Relaxed structures from a DFT study of MoO(HCl)(NH) adsorbed on Mo/N-terminated β-Mo2N(001)

They can include metastable forms and reference structures, such as a clean host or a free molecule. Learned potentials proposed many of the starting structures, and made any amorphous part.

A slab (ClH2Mo73N37O), relaxed in rev-vdW-DF2 with the first 72 atoms held:
114
Lattice="12.0037 0 0 -3.0009 9.0027 0 0 0 27.5" pbc="T T F"
Mo 1.511 1.5 6
Mo 7.512 1.5 6
Mo -1.49 4.501 6
Mo 4.511 4.501 6
Mo 1.51 7.502 6
Mo 7.512 7.502 6
N 0.01 0 6.094
N 6.012 0 6.094
N 3.011 3.001 6.094
N 9.013 3.001 6.094
N 0.01 6.002 6.094
N 6.012 6.002 6.094
Mo 4.511 1.5 6.189
Mo 10.513 1.5 6.189
Mo 1.511 4.501 6.189
Mo 7.512 4.501 6.189
Mo -1.49 7.502 6.189
Mo 4.511 7.502 6.189
Mo 3.011 0 7.997
Mo 9.013 0 7.997
Mo 0.01 3.001 7.997
Mo 6.012 3.001 7.997
Mo 3.011 6.002 7.997
Mo 9.013 6.002 7.997
N 1.511 1.5 8.091
N 7.512 1.5 8.091
N -1.49 4.501 8.091
N 4.511 4.501 8.091
N 1.51 7.502 8.091
N 7.512 7.502 8.091
Mo 0.01 0 8.185
Mo 6.012 0 8.185
Mo 3.011 3.001 8.185
Mo 9.013 3.001 8.185
Mo 0.01 6.002 8.185
Mo 6.012 6.002 8.185
Mo 4.511 1.5 9.993
Mo 10.513 1.5 9.993
Mo 1.511 4.501 9.993
Mo 7.512 4.501 9.993
Mo -1.49 7.502 9.993
Mo 4.511 7.502 9.993
N 3.011 0 10.088
N 9.013 0 10.088
N 0.01 3.001 10.088
N 6.012 3.001 10.088
N 3.011 6.002 10.088
N 9.013 6.002 10.088
Mo 1.511 1.5 10.182
Mo 7.512 1.5 10.182
Mo -1.49 4.501 10.182
Mo 4.511 4.501 10.182
Mo 1.51 7.502 10.182
Mo 7.512 7.502 10.182
Mo 0.01 0 11.99
Mo 6.012 0 11.99
Mo 3.011 3.001 11.99
Mo 9.013 3.001 11.99
Mo 0.01 6.002 11.99
Mo 6.012 6.002 11.99
N 4.511 1.5 12.084
N 10.513 1.5 12.084
N 1.511 4.501 12.084
N 7.512 4.501 12.084
N -1.49 7.502 12.084
N 4.511 7.502 12.084
Mo 3.011 0 12.178
Mo 9.013 0 12.178
Mo 0.01 3.001 12.178
Mo 6.012 3.001 12.178
Mo 3.011 6.002 12.178
Mo 9.013 6.002 12.178
N 6.011 6.004 14.033
N -2.988 8.997 14.022
N 6.004 0.004 14.05
Mo 7.453 1.565 14.066
N 3.007 2.997 14.067
N 9.014 3.006 14.052
N 0.016 5.998 14.07
Mo 7.502 7.517 14.074
Mo 1.488 1.468 14.174
Mo -1.452 4.459 14.168
Mo 4.532 4.523 14.172
Mo 1.521 7.494 14.172
Mo 4.522 1.523 14.264
Mo 10.558 1.507 14.259
Mo 1.522 4.499 14.267
Mo 7.478 4.498 14.277
Mo -1.49 7.513 14.268
Mo 4.492 7.463 14.25
Mo 9.094 5.934 15.926
Mo 8.95 0.043 16.029
Mo 0.039 2.996 15.987
Mo 6.02 2.99 15.987
Mo 9.047 2.996 16.039
Mo 2.991 5.995 15.979
Mo 0.026 8.987 15.973
Mo 3.005 8.987 16.04
Mo 0.042 0.07 16.14
Mo 3.027 2.999 16.056
Mo -0.003 6.01 16.061
Mo 5.92 6.014 16.16
N 7.702 7.345 16.171
N 1.57 1.514 16.343
N 7.485 1.535 16.259
N 4.48 4.49 16.339
N -1.42 4.433 16.373
N 1.515 7.493 16.353
Mo 6.778 8.082 18.035
O 6.12 6.35 18.12
N 8.767 8.839 18.273
H -2.628 8.157 18.735
H -0.213 0.691 18.841
Cl 9.066 0.288 19.87

A slab (ClH2Mo73N37O), relaxed in rev-vdW-DF2 with the first 72 atoms held:
114
Lattice="12.0037 0 0 -3.0009 9.0027 0 0 0 27.5" pbc="T T F"
Mo 1.511 1.5 6
Mo 7.512 1.5 6
Mo -1.49 4.501 6
Mo 4.511 4.501 6
Mo 1.51 7.502 6
Mo 7.512 7.502 6
N 0.01 0 6.094
N 6.012 0 6.094
N 3.011 3.001 6.094
N 9.013 3.001 6.094
N 0.01 6.002 6.094
N 6.012 6.002 6.094
Mo 4.511 1.5 6.189
Mo 10.513 1.5 6.189
Mo 1.511 4.501 6.189
Mo 7.512 4.501 6.189
Mo -1.49 7.502 6.189
Mo 4.511 7.502 6.189
Mo 3.011 0 7.997
Mo 9.013 0 7.997
Mo 0.01 3.001 7.997
Mo 6.012 3.001 7.997
Mo 3.011 6.002 7.997
Mo 9.013 6.002 7.997
N 1.511 1.5 8.091
N 7.512 1.5 8.091
N -1.49 4.501 8.091
N 4.511 4.501 8.091
N 1.51 7.502 8.091
N 7.512 7.502 8.091
Mo 0.01 0 8.185
Mo 6.012 0 8.185
Mo 3.011 3.001 8.185
Mo 9.013 3.001 8.185
Mo 0.01 6.002 8.185
Mo 6.012 6.002 8.185
Mo 4.511 1.5 9.993
Mo 10.513 1.5 9.993
Mo 1.511 4.501 9.993
Mo 7.512 4.501 9.993
Mo -1.49 7.502 9.993
Mo 4.511 7.502 9.993
N 3.011 0 10.088
N 9.013 0 10.088
N 0.01 3.001 10.088
N 6.012 3.001 10.088
N 3.011 6.002 10.088
N 9.013 6.002 10.088
Mo 1.511 1.5 10.182
Mo 7.512 1.5 10.182
Mo -1.49 4.501 10.182
Mo 4.511 4.501 10.182
Mo 1.51 7.502 10.182
Mo 7.512 7.502 10.182
Mo 0.01 0 11.99
Mo 6.012 0 11.99
Mo 3.011 3.001 11.99
Mo 9.013 3.001 11.99
Mo 0.01 6.002 11.99
Mo 6.012 6.002 11.99
N 4.511 1.5 12.084
N 10.513 1.5 12.084
N 1.511 4.501 12.084
N 7.512 4.501 12.084
N -1.49 7.502 12.084
N 4.511 7.502 12.084
Mo 3.011 0 12.178
Mo 9.013 0 12.178
Mo 0.01 3.001 12.178
Mo 6.012 3.001 12.178
Mo 3.011 6.002 12.178
Mo 9.013 6.002 12.178
N 0.009 0.003 14.049
N 3.008 3.009 14.029
N -0.004 6.013 14.045
N 3.014 8.999 14.026
Mo 1.517 1.516 14.102
Mo 7.489 1.491 14.14
N 9.014 3.003 14.055
N 6.025 5.996 14.055
Mo 1.524 7.507 14.097
Mo -1.498 4.513 14.162
Mo 4.512 4.469 14.156
Mo 7.548 4.533 14.246
Mo -1.548 7.455 14.235
Mo 7.526 7.496 14.166
Mo 4.523 1.513 14.259
Mo 10.514 1.504 14.262
Mo 1.512 4.509 14.257
Mo 4.506 7.492 14.258
Mo 9.034 0 15.97
Mo -0.002 2.996 15.968
Mo 9.031 3.005 16.05
Mo -0.006 5.969 16.038
Mo 3.009 6.015 15.966
Mo 5.996 6.029 16.044
Mo 9.011 6.002 15.986
Mo 8.978 8.988 16.047
Mo 3.099 0.091 16.095
Mo 5.932 2.913 16.073
Mo 5.993 0.05 16.178
N 1.453 1.506 16.212
Mo 3.045 3.017 16.172
N 1.497 7.449 16.213
N 7.567 1.503 16.259
N 10.497 4.507 16.35
N 4.531 4.55 16.288
N 7.512 7.484 16.353
Mo 4.368 1.385 17.917
N 5.828 0.178 18.239
O 3.173 2.821 18.154
H 3.549 8.902 18.909
H 1.449 8.898 20.53
Cl 3.816 1.027 20.587

A slab (ClH2Mo73N37O), relaxed in rev-vdW-DF2 with the first 72 atoms held:
114
Lattice="12.0037 0 0 -3.0009 9.0027 0 0 0 27.5" pbc="T T F"
Mo 1.511 1.5 6
Mo 7.512 1.5 6
Mo -1.49 4.501 6
Mo 4.511 4.501 6
Mo 1.51 7.502 6
Mo 7.512 7.502 6
N 0.01 0 6.094
N 6.012 0 6.094
N 3.011 3.001 6.094
N 9.013 3.001 6.094
N 0.01 6.002 6.094
N 6.012 6.002 6.094
Mo 4.511 1.5 6.189
Mo 10.513 1.5 6.189
Mo 1.511 4.501 6.189
Mo 7.512 4.501 6.189
Mo -1.49 7.502 6.189
Mo 4.511 7.502 6.189
Mo 3.011 0 7.997
Mo 9.013 0 7.997
Mo 0.01 3.001 7.997
Mo 6.012 3.001 7.997
Mo 3.011 6.002 7.997
Mo 9.013 6.002 7.997
N 1.511 1.5 8.091
N 7.512 1.5 8.091
N -1.49 4.501 8.091
N 4.511 4.501 8.091
N 1.51 7.502 8.091
N 7.512 7.502 8.091
Mo 0.01 0 8.185
Mo 6.012 0 8.185
Mo 3.011 3.001 8.185
Mo 9.013 3.001 8.185
Mo 0.01 6.002 8.185
Mo 6.012 6.002 8.185
Mo 4.511 1.5 9.993
Mo 10.513 1.5 9.993
Mo 1.511 4.501 9.993
Mo 7.512 4.501 9.993
Mo -1.49 7.502 9.993
Mo 4.511 7.502 9.993
N 3.011 0 10.088
N 9.013 0 10.088
N 0.01 3.001 10.088
N 6.012 3.001 10.088
N 3.011 6.002 10.088
N 9.013 6.002 10.088
Mo 1.511 1.5 10.182
Mo 7.512 1.5 10.182
Mo -1.49 4.501 10.182
Mo 4.511 4.501 10.182
Mo 1.51 7.502 10.182
Mo 7.512 7.502 10.182
Mo 0.01 0 11.99
Mo 6.012 0 11.99
Mo 3.011 3.001 11.99
Mo 9.013 3.001 11.99
Mo 0.01 6.002 11.99
Mo 6.012 6.002 11.99
N 4.511 1.5 12.084
N 10.513 1.5 12.084
N 1.511 4.501 12.084
N 7.512 4.501 12.084
N -1.49 7.502 12.084
N 4.511 7.502 12.084
Mo 3.011 0 12.178
Mo 9.013 0 12.178
Mo 0.01 3.001 12.178
Mo 6.012 3.001 12.178
Mo 3.011 6.002 12.178
Mo 9.013 6.002 12.178
N 2.999 3.015 14.048
N 6.02 5.994 14.036
N 6.004 0.008 14.053
Mo 7.511 1.48 14.15
N 9.028 2.988 14.058
Mo 4.513 4.527 14.139
N 0.014 6.004 14.053
Mo 1.503 7.532 14.129
Mo 7.491 7.499 14.144
N -2.988 8.998 14.057
Mo 1.494 1.516 14.155
Mo -1.488 4.503 14.166
Mo 1.475 4.466 14.248
Mo 4.553 7.507 14.231
Mo 4.517 1.512 14.251
Mo 10.547 1.519 14.258
Mo 7.518 4.478 14.263
Mo -1.486 7.497 14.265
Mo 2.997 0.014 15.985
Mo 3.018 2.946 16.042
Mo 0.007 3.01 15.984
Mo 5.998 2.982 15.976
Mo 0.007 5.985 16.047
Mo 9.018 6.001 15.976
Mo 0.05 0.007 16.055
Mo 9.026 3.007 16.05
Mo 3.014 6.048 16.121
Mo 5.931 8.931 16.053
Mo 3.124 8.95 16.078
N 4.517 4.448 16.247
Mo 6.003 6.061 16.156
N 1.443 7.561 16.245
N 7.526 1.543 16.297
N 7.573 7.52 16.26
N 1.492 1.525 16.352
N -1.485 4.501 16.351
N 3.06 6.135 18.144
O 5.979 6.188 18.189
Mo 4.54 7.295 18.161
H 3.011 5.339 18.797
Cl 6.963 0.448 19.291
H 6.961 0.196 20.608

A slab (ClH2Mo73N37O), relaxed in rev-vdW-DF2 with the first 72 atoms held:
114
Lattice="12.0037 0 0 -3.0009 9.0027 0 0 0 27.5" pbc="T T F"
Mo 1.511 1.5 6
Mo 7.512 1.5 6
Mo -1.49 4.501 6
Mo 4.511 4.501 6
Mo 1.51 7.502 6
Mo 7.512 7.502 6
N 0.01 0 6.094
N 6.012 0 6.094
N 3.011 3.001 6.094
N 9.013 3.001 6.094
N 0.01 6.002 6.094
N 6.012 6.002 6.094
Mo 4.511 1.5 6.189
Mo 10.513 1.5 6.189
Mo 1.511 4.501 6.189
Mo 7.512 4.501 6.189
Mo -1.49 7.502 6.189
Mo 4.511 7.502 6.189
Mo 3.011 0 7.997
Mo 9.013 0 7.997
Mo 0.01 3.001 7.997
Mo 6.012 3.001 7.997
Mo 3.011 6.002 7.997
Mo 9.013 6.002 7.997
N 1.511 1.5 8.091
N 7.512 1.5 8.091
N -1.49 4.501 8.091
N 4.511 4.501 8.091
N 1.51 7.502 8.091
N 7.512 7.502 8.091
Mo 0.01 0 8.185
Mo 6.012 0 8.185
Mo 3.011 3.001 8.185
Mo 9.013 3.001 8.185
Mo 0.01 6.002 8.185
Mo 6.012 6.002 8.185
Mo 4.511 1.5 9.993
Mo 10.513 1.5 9.993
Mo 1.511 4.501 9.993
Mo 7.512 4.501 9.993
Mo -1.49 7.502 9.993
Mo 4.511 7.502 9.993
N 3.011 0 10.088
N 9.013 0 10.088
N 0.01 3.001 10.088
N 6.012 3.001 10.088
N 3.011 6.002 10.088
N 9.013 6.002 10.088
Mo 1.511 1.5 10.182
Mo 7.512 1.5 10.182
Mo -1.49 4.501 10.182
Mo 4.511 4.501 10.182
Mo 1.51 7.502 10.182
Mo 7.512 7.502 10.182
Mo 0.01 0 11.99
Mo 6.012 0 11.99
Mo 3.011 3.001 11.99
Mo 9.013 3.001 11.99
Mo 0.01 6.002 11.99
Mo 6.012 6.002 11.99
N 4.511 1.5 12.084
N 10.513 1.5 12.084
N 1.511 4.501 12.084
N 7.512 4.501 12.084
N -1.49 7.502 12.084
N 4.511 7.502 12.084
Mo 3.011 0 12.178
Mo 9.013 0 12.178
Mo 0.01 3.001 12.178
Mo 6.012 3.001 12.178
Mo 3.011 6.002 12.178
Mo 9.013 6.002 12.178
N 3.023 2.992 14.044
N -0.003 6.012 14.044
N -0.005 0.02 14.05
Mo 1.532 1.51 14.134
N 9.012 3.003 14.054
Mo -1.49 4.529 14.136
Mo 4.516 4.471 14.13
N 6.012 5.997 14.054
Mo 1.484 7.498 14.13
N 3.024 8.981 14.05
Mo 4.512 1.478 14.249
Mo 7.525 1.489 14.155
Mo 7.498 7.512 14.156
Mo 10.471 1.47 14.258
Mo 1.509 4.5 14.251
Mo 7.512 4.499 14.259
Mo -1.492 7.526 14.251
Mo 4.553 7.531 14.259
Mo 3.011 0.003 15.978
Mo 6.012 0.044 16.039
Mo 6.016 2.996 15.977
Mo 8.971 2.999 16.046
Mo 6.052 6.01 16.048
Mo 9.008 6.003 15.977
Mo -2.985 8.959 16.039
Mo 6.009 8.999 15.983
Mo 0.002 3.003 16.091
Mo 2.931 3.077 16.102
Mo 0.096 5.932 16.101
Mo 3.014 5.996 16.108
N 1.518 1.447 16.264
N 4.582 4.468 16.254
N 10.446 4.532 16.261
N 1.5 7.562 16.257
N 7.524 1.488 16.352
N 7.506 7.517 16.352
Mo 1.496 4.486 17.843
O 0.164 3.164 18.071
N 2.836 5.82 18.16
H 3.394 6.378 18.811
Cl 1.301 4.293 20.548
H 2.19 5.181 20.862

A slab (ClH2Mo73N37O), relaxed in rev-vdW-DF2 with the first 72 atoms held:
114
Lattice="12.0037 0 0 -3.0009 9.0027 0 0 0 27.5" pbc="T T F"
Mo 1.511 1.5 6
Mo 7.512 1.5 6
Mo -1.49 4.501 6
Mo 4.511 4.501 6
Mo 1.51 7.502 6
Mo 7.512 7.502 6
N 0.01 0 6.094
N 6.012 0 6.094
N 3.011 3.001 6.094
N 9.013 3.001 6.094
N 0.01 6.002 6.094
N 6.012 6.002 6.094
Mo 4.511 1.5 6.189
Mo 10.513 1.5 6.189
Mo 1.511 4.501 6.189
Mo 7.512 4.501 6.189
Mo -1.49 7.502 6.189
Mo 4.511 7.502 6.189
Mo 3.011 0 7.997
Mo 9.013 0 7.997
Mo 0.01 3.001 7.997
Mo 6.012 3.001 7.997
Mo 3.011 6.002 7.997
Mo 9.013 6.002 7.997
N 1.511 1.5 8.091
N 7.512 1.5 8.091
N -1.49 4.501 8.091
N 4.511 4.501 8.091
N 1.51 7.502 8.091
N 7.512 7.502 8.091
Mo 0.01 0 8.185
Mo 6.012 0 8.185
Mo 3.011 3.001 8.185
Mo 9.013 3.001 8.185
Mo 0.01 6.002 8.185
Mo 6.012 6.002 8.185
Mo 4.511 1.5 9.993
Mo 10.513 1.5 9.993
Mo 1.511 4.501 9.993
Mo 7.512 4.501 9.993
Mo -1.49 7.502 9.993
Mo 4.511 7.502 9.993
N 3.011 0 10.088
N 9.013 0 10.088
N 0.01 3.001 10.088
N 6.012 3.001 10.088
N 3.011 6.002 10.088
N 9.013 6.002 10.088
Mo 1.511 1.5 10.182
Mo 7.512 1.5 10.182
Mo -1.49 4.501 10.182
Mo 4.511 4.501 10.182
Mo 1.51 7.502 10.182
Mo 7.512 7.502 10.182
Mo 0.01 0 11.99
Mo 6.012 0 11.99
Mo 3.011 3.001 11.99
Mo 9.013 3.001 11.99
Mo 0.01 6.002 11.99
Mo 6.012 6.002 11.99
N 4.511 1.5 12.084
N 10.513 1.5 12.084
N 1.511 4.501 12.084
N 7.512 4.501 12.084
N -1.49 7.502 12.084
N 4.511 7.502 12.084
Mo 3.011 0 12.178
Mo 9.013 0 12.178
Mo 0.01 3.001 12.178
Mo 6.012 3.001 12.178
Mo 3.011 6.002 12.178
Mo 9.013 6.002 12.178
Mo 7.512 7.515 13.877
N 9.023 2.99 14.043
N 6.011 0.003 14.052
Mo 7.469 1.537 14.108
N 3.02 3.014 14.072
N 0.016 5.993 14.069
N 6.018 6.023 14.084
N -2.991 9 14.073
Mo 1.497 1.51 14.158
Mo -1.453 4.458 14.162
Mo 4.516 4.549 14.191
Mo 7.492 4.466 14.244
Mo 1.521 7.492 14.173
Mo 4.52 1.514 14.264
Mo 10.541 1.511 14.273
Mo 1.511 4.502 14.278
Mo -1.468 7.53 14.257
Mo 4.479 7.472 14.275
N 7.506 7.507 15.895
Mo 0.009 2.983 16.004
Mo 5.984 3.001 15.99
Mo 9.024 2.999 16.028
Mo 8.952 5.922 15.983
Mo 3.011 6.013 16.009
Mo 0.003 8.996 15.977
Mo 2.999 8.983 16.043
Mo 0.081 0.032 16.112
Mo 3.012 2.98 16.061
Mo 6.032 5.907 16.129
Mo -0.03 6.016 16.056
Mo 8.967 0.034 16.165
N 7.443 1.559 16.27
N -1.462 4.461 16.347
N 1.545 1.504 16.385
N 4.456 4.484 16.386
N 1.495 7.5 16.351
N 7.62 5.838 17.659
Mo 7.423 7.822 17.899
O 8.883 0.1 18.28
H 7.644 5.161 18.43
H 9.083 0.908 18.793
Cl 8.358 8.476 19.923
